Relaxed structures from a DFT study of a free-standing (-111) film of 6 cation layers cut from monoclinic (P21/c) ZrO2; bare, doped with 2 La for Zr and 1 O vacancy per 44 Å² cell

They can include metastable forms, forms that only their symmetry keeps from distorting, and reference structures, such as a clean host or a free molecule. Many lattices were held, and may come from another functional. Learned potentials proposed many of the starting structures, and made any amorphous part.

A film (2 La, 47 O and 22 Zr atoms), relaxed in r2SCAN+rVV10:
71
Lattice="6.7597 0 0 3.2553 6.5656 0 0 0 32.2" pbc="T T F"
O 8.613 4.391 6.999
O 5.627 3.524 7.434
O 0.353 0.166 7.535
O 3.457 2.351 7.897
Zr 3.622 4.48 7.882
Zr 5.469 1.568 8.152
O 7.347 6.538 8.164
Zr 2.139 0.858 8.431
Zr 7.241 4.471 8.425
O 7.434 2.308 8.946
O 5.235 5.432 9.144
O 2.435 4.578 9.495
O 5.214 1.869 10.123
O 2.427 1.135 10.511
O 6.986 4.263 10.732
Zr 7.195 2.069 11.059
O 0.238 0.014 11.194
Zr 5.464 5.64 11.294
Zr 8.942 5.013 11.488
O 4.149 4.096 11.627
Zr 3.928 2.066 11.758
O 7.431 6.43 12.069
O 1.956 2.972 12.268
O 5.879 2.192 12.633
O 5.244 6.087 13.325
O 9.182 5.272 13.702
O 3.701 1.842 13.903
Zr 7.192 6.192 14.228
O 6.99 4.152 14.354
Zr 2.192 3.259 14.491
Zr 5.684 2.585 14.648
O 0.883 1.692 14.771
Zr 3.94 6.219 14.906
O 4.181 4.003 15.236
O 5.453 0.572 15.435
O 5.895 6.331 15.825
O 1.984 3.667 16.487
O 5.933 2.86 16.868
O 3.703 5.993 17.068
Zr 3.958 3.784 17.382
O 3.743 1.743 17.543
Zr 5.703 0.839 17.658
Zr 2.429 0.177 17.837
O 7.647 5.842 17.954
Zr 7.432 3.802 18.081
O 0.922 1.588 18.417
O 5.452 4.725 18.615
O 2.643 3.923 18.955
O 5.503 1.219 19.673
O 2.671 0.451 20.081
O 7.204 3.577 20.233
Zr 7.422 1.364 20.599
O 3.778 5.883 20.775
Zr 2.45 4.309 20.938
Zr 5.711 4.992 20.872
O 4.39 3.411 21.073
Zr 4.204 1.395 21.266
O 7.721 5.749 21.5
O 2.16 2.328 21.807
O 6.16 1.512 22.204
O 5.649 5.127 22.962
O 2.651 4.56 23.101
O 3.811 1.073 23.355
Zr 7.633 5.525 23.603
Zr 2.367 2.539 23.978
La 5.789 2.033 24.492
O 7.42 3.737 24.552
La 4.121 5.458 24.726
O 1.283 1.135 24.853
O 8.773 6.342 25.059
O 3.815 3.165 25.201

A film (2 La, 47 O and 22 Zr atoms), relaxed in r2SCAN+rVV10:
71
Lattice="6.7597 0 0 3.2553 6.5656 0 0 0 32.1" pbc="T T F"
O 8.565 4.405 7.003
O 5.566 3.571 7.443
O 0.298 0.237 7.535
Zr 3.561 4.553 7.899
O 3.993 0.039 8.032
O 3.403 2.453 8.055
Zr 5.406 1.624 8.165
Zr 2.079 0.911 8.442
Zr 7.181 4.546 8.418
O 7.377 2.369 8.974
O 5.182 5.495 9.151
O 9.095 4.795 9.477
O 5.178 1.79 10.148
O 2.368 1.143 10.533
O 6.931 4.31 10.729
Zr 7.134 2.099 11.077
Zr 5.408 5.661 11.319
O 0.203 0.066 11.361
O 4.056 4.111 11.485
Zr 8.88 5.045 11.5
Zr 3.874 2.098 11.763
O 7.374 6.448 12.132
O 1.901 3.01 12.267
O 5.794 2.386 12.613
O 5.227 5.873 13.383
O 9.117 5.216 13.736
O 3.66 1.834 13.888
Zr 7.135 6.163 14.274
O 7.541 1.639 14.528
Zr 2.143 3.215 14.51
Zr 5.631 2.549 14.661
O 6.969 4.157 14.67
Zr 3.891 6.204 14.918
O 4.13 3.964 15.304
O 5.412 0.544 15.445
O 2.547 0.051 15.82
O 2.014 3.2 16.532
O 5.821 2.628 16.877
O 3.667 5.93 17.036
Zr 3.91 3.646 17.43
O 7.554 5.764 17.605
Zr 5.709 0.677 17.717
Zr 2.374 0.091 17.866
Zr 7.362 3.742 17.998
O 3.846 1.669 18.293
O 5.455 4.665 18.334
O 0.824 1.552 18.509
O 2.488 4.137 18.809
O 5.749 0.117 19.866
O 7.234 3.843 20.15
O 5.721 6.555 20.201
O 4.173 3.754 20.496
Zr 2.36 4.731 20.765
La 0.716 1.417 20.949
La 4.11 1.468 21.001
Zr 5.705 4.748 21.246
O 5.877 2.738 22.036
O 7.671 5.643 22.103
O 3.746 5.767 22.08
O 2.304 2.839 22.167
O 5.666 4.808 23.379
O 4.216 1.354 23.549
O 7.271 1.339 23.697
Zr 5.746 2.804 23.992
Zr 2.351 2.366 24.148
Zr 7.345 5.873 24.141
Zr 4.007 5.879 24.164
O 3.879 3.666 24.732
O 7.558 3.701 24.693
O 2.418 0.275 25.004
O 9.043 6.05 25.097

A film (2 La, 47 O and 22 Zr atoms), relaxed in r2SCAN+rVV10:
71
Lattice="6.7597 0 0 3.2553 6.5656 0 0 0 32.2" pbc="T T F"
O 8.548 4.375 7.009
O 5.557 3.522 7.447
O 0.284 0.177 7.55
Zr 3.552 4.49 7.898
O 3.389 2.378 7.985
O 7.258 6.546 8.108
Zr 5.398 1.572 8.168
Zr 7.17 4.483 8.432
Zr 2.069 0.859 8.453
O 7.366 2.315 8.972
O 5.168 5.437 9.16
O 2.345 4.658 9.495
O 5.155 1.808 10.147
O 2.357 1.116 10.536
O 6.917 4.261 10.745
Zr 7.122 2.062 11.081
O 0.18 0.016 11.285
Zr 5.397 5.627 11.32
Zr 8.872 5.005 11.501
O 4.061 4.078 11.57
Zr 3.865 2.058 11.775
O 7.364 6.415 12.109
O 1.888 2.966 12.281
O 5.796 2.262 12.643
O 5.194 5.951 13.367
O 9.108 5.227 13.733
O 3.641 1.804 13.912
Zr 7.125 6.153 14.258
Zr 2.126 3.209 14.501
O 6.938 4.128 14.526
O 7.545 1.627 14.661
Zr 5.617 2.533 14.689
Zr 3.872 6.174 14.935
O 4.11 3.954 15.277
O 5.381 0.522 15.498
O 5.818 6.453 15.837
O 1.959 3.365 16.517
O 5.834 2.733 16.908
O 3.644 5.913 17.077
Zr 3.866 3.679 17.438
Zr 5.678 0.717 17.759
Zr 2.349 0.123 17.862
O 7.545 5.738 17.888
O 3.792 1.659 18.003
Zr 7.384 3.687 18.087
O 0.814 1.546 18.46
O 5.365 4.674 18.616
O 2.54 3.905 18.919
O 5.8 0.404 19.925
O 2.337 0.282 20.036
O 7.031 3.453 20.207
Zr 7.435 1.394 20.806
Zr 5.616 4.908 20.805
La 9.034 4.706 21.09
O 4.285 3.594 21.159
La 4.066 1.356 21.326
O 2.041 2.395 22.022
O 4.215 6.119 22.073
O 6.984 5.51 22.169
O 6.128 1.823 22.387
O 2.398 4.684 23.444
O 3.871 1.176 23.705
Zr 2.381 2.685 24.044
Zr 4.001 5.777 24.232
Zr 7.395 5.648 24.255
Zr 5.815 2.072 24.353
O 1.048 1.214 24.477
O 7.239 3.58 24.633
O 4.233 3.483 24.721
O 5.739 0.056 25.139
O 5.712 5.711 25.191

A film (2 La, 47 O and 22 Zr atoms), relaxed in r2SCAN+rVV10:
71
Lattice="6.7597 0 0 3.2553 6.5656 0 0 0 32.2" pbc="T T F"
O 8.589 4.428 7.006
O 5.599 3.575 7.444
O 0.326 0.229 7.545
Zr 3.593 4.545 7.895
O 3.431 2.43 7.98
O 4.044 0.032 8.105
Zr 5.44 1.625 8.165
Zr 2.111 0.912 8.449
Zr 7.211 4.535 8.43
O 7.407 2.366 8.97
O 5.21 5.489 9.156
O 2.386 4.71 9.493
O 5.196 1.857 10.144
O 2.398 1.166 10.533
O 6.959 4.311 10.742
Zr 7.162 2.11 11.078
O 0.221 0.065 11.284
Zr 5.437 5.676 11.317
Zr 8.913 5.054 11.499
O 4.102 4.127 11.565
Zr 3.906 2.106 11.773
O 7.405 6.463 12.107
O 1.929 3.015 12.278
O 5.837 2.312 12.64
O 5.235 5.997 13.365
O 9.149 5.274 13.73
O 3.682 1.851 13.909
Zr 7.166 6.199 14.256
Zr 2.167 3.256 14.498
O 6.979 4.176 14.526
O 7.585 1.674 14.654
Zr 5.657 2.581 14.686
Zr 3.912 6.223 14.932
O 4.152 4.001 15.275
O 5.423 0.568 15.495
O 5.858 6.503 15.834
O 2.002 3.404 16.515
O 5.876 2.776 16.905
O 3.687 5.957 17.074
Zr 3.907 3.723 17.434
Zr 5.719 0.76 17.756
Zr 2.392 0.165 17.859
O 7.587 5.78 17.878
O 3.835 1.703 18.004
Zr 7.426 3.73 18.084
O 0.857 1.587 18.46
O 5.41 4.715 18.612
O 2.58 3.954 18.913
O 5.844 0.438 19.923
O 2.38 0.316 20.036
O 7.077 3.489 20.204
Zr 0.718 1.427 20.801
Zr 5.658 4.939 20.801
O 4.329 3.619 21.138
La 9.079 4.736 21.09
La 4.111 1.382 21.331
O 2.087 2.423 22.022
O 4.257 6.143 22.069
O 7.026 5.533 22.173
O 6.175 1.856 22.386
O 2.445 4.708 23.444
O 3.92 1.199 23.71
Zr 2.429 2.71 24.044
Zr 4.051 5.799 24.229
Zr 7.443 5.669 24.259
Zr 5.865 2.093 24.353
O 1.097 1.237 24.469
O 7.291 3.602 24.643
O 4.285 3.51 24.714
O 5.79 0.078 25.139
O 5.76 5.736 25.194

A film (2 La, 47 O and 22 Zr atoms), relaxed in r2SCAN+rVV10:
71
Lattice="6.7597 0 0 3.2553 6.5656 0 0 0 32.2" pbc="T T F"
O 8.605 4.457 6.989
O 5.613 3.603 7.427
O 0.339 0.259 7.528
Zr 3.608 4.573 7.879
O 3.445 2.46 7.965
O 4.058 0.063 8.082
Zr 5.454 1.653 8.148
Zr 2.124 0.941 8.43
Zr 7.226 4.566 8.411
O 7.422 2.397 8.951
O 5.224 5.521 9.138
O 2.4 4.741 9.476
O 5.212 1.888 10.126
O 2.414 1.199 10.514
O 6.973 4.344 10.723
Zr 7.18 2.145 11.058
O 0.236 0.099 11.263
Zr 5.451 5.71 11.301
O 4.117 4.16 11.549
Zr 8.927 5.089 11.483
Zr 3.921 2.138 11.753
O 7.42 6.497 12.09
O 1.945 3.049 12.26
O 5.854 2.348 12.62
O 5.251 6.036 13.346
O 9.163 5.311 13.712
O 3.698 1.884 13.887
Zr 7.177 6.236 14.243
Zr 2.191 3.293 14.473
O 7.002 4.213 14.51
O 7.608 1.716 14.636
Zr 5.681 2.617 14.66
Zr 3.924 6.263 14.916
O 4.181 4.036 15.238
O 5.443 0.619 15.467
O 5.852 6.529 15.814
O 2.045 3.446 16.495
O 5.909 2.843 16.911
O 3.693 5.965 17.051
Zr 3.966 3.762 17.392
Zr 5.681 0.781 17.736
O 7.586 5.769 17.719
Zr 2.409 0.181 17.839
O 3.803 1.721 17.818
Zr 7.507 3.774 18.043
O 0.848 1.559 18.401
O 5.409 4.763 18.681
O 2.677 4.011 18.903
O 5.49 0.498 19.886
O 2.671 0.333 20.105
O 7.317 3.711 20.177
La 7.435 1.465 20.817
Zr 5.81 4.888 20.8
O 4.725 3.179 21.037
La 2.559 4.667 21.112
Zr 4.127 1.245 21.431
O 2.418 2.414 22.012
O 7.309 5.644 21.992
O 4.549 5.74 22.31
O 5.926 1.146 22.537
O 3.737 1.044 23.627
O 2.455 4.6 23.552
O 7.06 3.444 24.015
Zr 2.364 2.576 24.053
Zr 7.394 5.565 24.118
Zr 5.711 1.917 24.385
Zr 4.033 5.706 24.354
O 1.015 1.167 24.701
O 4.156 3.243 24.892
O 5.778 5.507 25.211
O 8.889 6.517 25.189

A film (2 La, 47 O and 22 Zr atoms), relaxed in r2SCAN+rVV10:
71
Lattice="6.7597 0 0 3.2553 6.5656 0 0 0 31.9" pbc="T T F"
O 8.647 4.282 6.995
O 5.65 3.44 7.436
O 0.381 0.099 7.531
Zr 3.646 4.415 7.89
O 3.485 2.31 8.018
O 7.34 6.468 8.05
Zr 5.49 1.492 8.159
Zr 2.163 0.777 8.434
Zr 7.265 4.408 8.412
O 7.462 2.235 8.961
O 5.266 5.36 9.145
O 2.426 4.62 9.476
O 5.257 1.687 10.139
O 2.451 1.026 10.527
O 7.015 4.173 10.732
Zr 7.222 1.972 11.065
Zr 5.487 5.535 11.312
O 3.535 6.495 11.312
O 4.146 3.977 11.505
Zr 8.967 4.907 11.493
Zr 3.952 1.969 11.764
O 7.463 6.322 12.11
O 1.98 2.875 12.294
O 5.893 2.209 12.616
O 5.291 5.788 13.357
O 9.21 5.096 13.726
O 3.736 1.72 13.893
Zr 7.229 6.043 14.242
Zr 5.707 2.434 14.647
Zr 2.243 3.114 14.553
O 7.071 4.033 14.646
O 0.898 1.546 14.669
Zr 3.954 6.067 14.938
O 4.218 3.852 15.304
O 5.494 0.434 15.434
O 5.894 6.4 15.755
O 2.172 3.309 16.661
O 5.856 2.582 16.813
O 3.722 5.781 17.084
Zr 4.069 3.533 17.526
O 7.742 5.606 17.677
Zr 2.45 0.025 17.759
Zr 5.768 0.605 17.802
Zr 7.343 3.538 17.933
O 3.811 1.541 18.027
O 1.013 1.454 18.28
O 5.606 4.627 18.329
O 5.748 2.415 19.435
O 3.638 3.903 19.721
O 7.629 3.886 19.94
O 5.703 6.516 19.916
O 9.071 6.456 19.926
Zr 5.633 4.506 20.524
La 0.706 1.412 20.769
La 4.081 1.414 20.75
Zr 9.078 4.766 21.1
O 2.404 2.762 21.798
O 4.236 5.487 21.891
O 7.153 5.525 21.906
O 5.718 2.879 22.046
O 0.858 1.251 23.342
O 9.075 4.738 23.279
O 3.89 1.249 23.369
Zr 2.364 2.721 23.783
Zr 7.385 5.798 23.948
Zr 5.731 2.308 23.992
Zr 3.962 5.82 23.959
O 4.169 3.567 24.548
O 7.277 3.556 24.562
O 5.781 0.242 24.806
O 5.67 5.956 24.905

A film (2 La, 47 O and 22 Zr atoms), relaxed in r2SCAN+rVV10:
71
Lattice="6.7597 0 0 3.2553 6.5656 0 0 0 32.4" pbc="T T F"
O 8.714 4.365 7.01
O 5.675 3.586 7.421
O 0.445 0.226 7.506
O 4.086 0.057 7.881
Zr 3.686 4.568 7.927
Zr 5.542 1.624 8.111
O 3.555 2.488 8.206
Zr 2.221 0.91 8.423
Zr 7.299 4.566 8.399
O 7.507 2.383 8.908
O 5.331 5.512 9.17
O 9.165 4.965 9.46
O 5.368 1.636 10.1
O 2.459 1.139 10.523
O 7.053 4.258 10.701
Zr 7.284 2.073 11.023
O 4.117 4.046 11.296
Zr 5.503 5.607 11.355
O 0.372 0.019 11.522
Zr 8.964 5.048 11.496
Zr 4.069 2.069 11.676
O 7.396 6.44 12.06
O 1.989 3.013 12.316
O 5.982 2.353 12.513
O 5.293 5.282 13.497
O 3.911 2.016 13.806
O 9.145 5.139 13.771
Zr 2.36 3.116 14.436
La 7.184 6.362 14.489
O 1.367 1.355 14.633
La 5.905 2.957 14.743
Zr 3.903 6.052 15.015
O 5.753 0.705 15.599
O 3.877 3.921 15.558
O 7.994 3.793 16.111
O 5.689 5.756 16.134
O 5.708 2.858 17.2
O 3.507 1.682 17.339
O 3.519 5.908 17.29
Zr 3.889 3.8 17.613
Zr 5.586 0.822 17.738
Zr 2.273 0.18 17.941
Zr 7.28 3.852 18.097
O 7.527 5.879 18.156
O 7.537 1.602 18.468
O 5.339 4.74 18.786
O 2.448 3.786 19.006
O 5.32 1.351 19.752
O 2.502 0.497 20.126
O 7.067 3.603 20.343
Zr 7.281 1.416 20.619
O 3.54 5.928 20.685
Zr 5.549 5.013 20.92
Zr 2.245 4.395 21.091
O 4.212 3.468 21.223
Zr 4.026 1.402 21.329
O 7.487 5.78 21.664
O 2.034 2.323 21.877
O 6.008 1.576 22.268
O 5.256 5.513 22.892
O 2.471 4.611 23.221
O 3.786 1.172 23.453
Zr 2.312 2.617 23.947
Zr 7.226 5.58 23.962
Zr 5.746 1.909 24.235
O 7.11 3.51 24.181
O 0.995 1.141 24.523
Zr 4.083 5.565 24.508
O 4.096 3.323 24.843
O 8.845 6.51 24.952
O 5.855 5.644 25.39

A film (2 La, 47 O and 22 Zr atoms), relaxed in r2SCAN+rVV10:
71
Lattice="6.7597 0 0 3.2553 6.5656 0 0 0 32.5" pbc="T T F"
O 8.62 4.3 7.001
O 5.597 3.508 7.433
O 0.358 0.156 7.513
Zr 3.605 4.492 7.904
O 7.262 6.538 7.922
Zr 5.446 1.547 8.131
O 3.458 2.401 8.15
Zr 2.129 0.833 8.437
Zr 7.22 4.486 8.403
O 7.413 2.301 8.941
O 5.238 5.433 9.174
O 9.117 4.838 9.454
O 5.243 1.582 10.115
O 2.394 1.069 10.537
O 6.978 4.224 10.705
Zr 7.169 2.019 11.043
O 4.064 4.003 11.412
Zr 5.445 5.555 11.36
Zr 8.907 4.998 11.487
O 3.563 6.544 11.481
Zr 3.932 1.988 11.734
O 7.35 6.362 12.15
O 1.912 2.977 12.309
O 5.826 2.282 12.501
O 5.354 5.409 13.519
O 9.134 5.197 13.649
O 3.631 1.724 13.867
Zr 2.219 3.176 14.431
Zr 7.233 6.151 14.375
O 0.947 1.607 14.622
La 5.638 2.788 14.739
Zr 3.901 6.185 14.934
O 7.461 4.225 15.368
O 5.463 0.462 15.525
O 3.745 4.09 15.546
O 5.808 6.359 15.865
O 3.696 6.093 17.115
O 5.474 2.684 17.202
O 2.705 2.353 17.278
Zr 3.9 3.993 17.673
Zr 2.281 0.413 17.889
Zr 5.72 0.789 17.867
La 7.388 3.874 18.017
O 7.409 6.24 17.993
O 7.489 1.532 18.699
O 5.341 4.928 18.779
O 2.587 4.492 19.095
O 5.347 1.285 19.852
O 2.568 0.605 20.187
O 7.157 3.681 20.453
Zr 7.322 1.488 20.797
Zr 5.617 5.109 20.976
O 4.238 3.53 21.105
O 3.663 6.061 21.081
Zr 2.306 4.49 21.207
Zr 4.061 1.481 21.437
O 7.544 5.871 21.769
O 2.107 2.417 21.994
O 6.001 1.8 22.375
O 5.393 5.309 23.018
O 2.511 4.637 23.347
O 3.827 1.198 23.566
Zr 2.365 2.656 24.081
Zr 7.282 5.59 24.091
O 1.038 1.109 24.414
Zr 5.794 1.945 24.359
O 7.221 3.528 24.512
Zr 4.148 5.581 24.587
O 4.146 3.345 24.98
O 8.905 6.558 25.067
O 5.892 5.741 25.499

A film (2 La, 47 O and 22 Zr atoms), relaxed in r2SCAN+rVV10:
71
Lattice="6.7597 0 0 3.2553 6.5656 0 0 0 32.4" pbc="T T F"
O 8.715 4.325 7.001
O 5.669 3.552 7.398
O 0.437 0.212 7.485
O 4.068 0.041 7.834
Zr 3.688 4.542 7.917
Zr 5.54 1.592 8.101
O 3.552 2.481 8.26
Zr 2.209 0.89 8.402
Zr 7.292 4.541 8.375
O 7.499 2.366 8.914
O 5.327 5.481 9.131
O 9.165 4.999 9.444
O 5.372 1.567 10.081
O 2.414 1.061 10.493
O 7.058 4.251 10.677
Zr 7.254 2.044 11.047
O 4.128 4.081 11.308
Zr 5.551 5.595 11.329
Zr 8.952 5.018 11.471
Zr 4.012 2.066 11.629
O 3.665 6.56 11.78
O 7.453 6.502 12.028
O 2.039 2.992 12.192
O 5.89 2.348 12.459
O 5.694 5.222 13.409
O 3.746 1.854 13.766
O 8.684 5.035 13.759
Zr 7.227 6.442 14.298
Zr 2.337 3.173 14.514
O 1.033 1.77 14.58
La 5.849 3.005 14.704
La 3.874 6.177 14.747
O 5.379 0.686 15.531
O 3.939 3.924 15.5
O 6.003 6.18 15.874
O 8.305 3.758 16.363
O 5.754 2.914 17.131
O 3.627 6.022 17.221
O 3.55 1.785 17.534
Zr 3.835 3.843 17.587
Zr 5.593 0.869 17.721
Zr 2.318 0.219 17.907
O 7.539 5.91 18.134
Zr 7.308 3.863 18.165
O 7.567 1.643 18.483
O 5.341 4.78 18.736
O 2.482 3.905 19.063
O 5.366 1.329 19.746
O 2.531 0.516 20.11
O 7.077 3.625 20.355
Zr 7.316 1.426 20.621
O 3.582 5.953 20.745
Zr 5.566 5.043 20.916
Zr 2.272 4.418 21.118
O 4.245 3.482 21.206
Zr 4.058 1.422 21.322
O 7.513 5.8 21.668
O 2.064 2.344 21.88
O 6.032 1.61 22.265
O 5.296 5.491 22.902
O 2.501 4.62 23.243
O 3.813 1.182 23.448
Zr 2.345 2.623 23.957
Zr 7.254 5.587 23.971
Zr 5.774 1.921 24.233
O 7.148 3.518 24.217
O 1.025 1.14 24.503
Zr 4.114 5.574 24.516
O 4.128 3.327 24.854
O 8.872 6.527 24.956
O 5.883 5.663 25.399
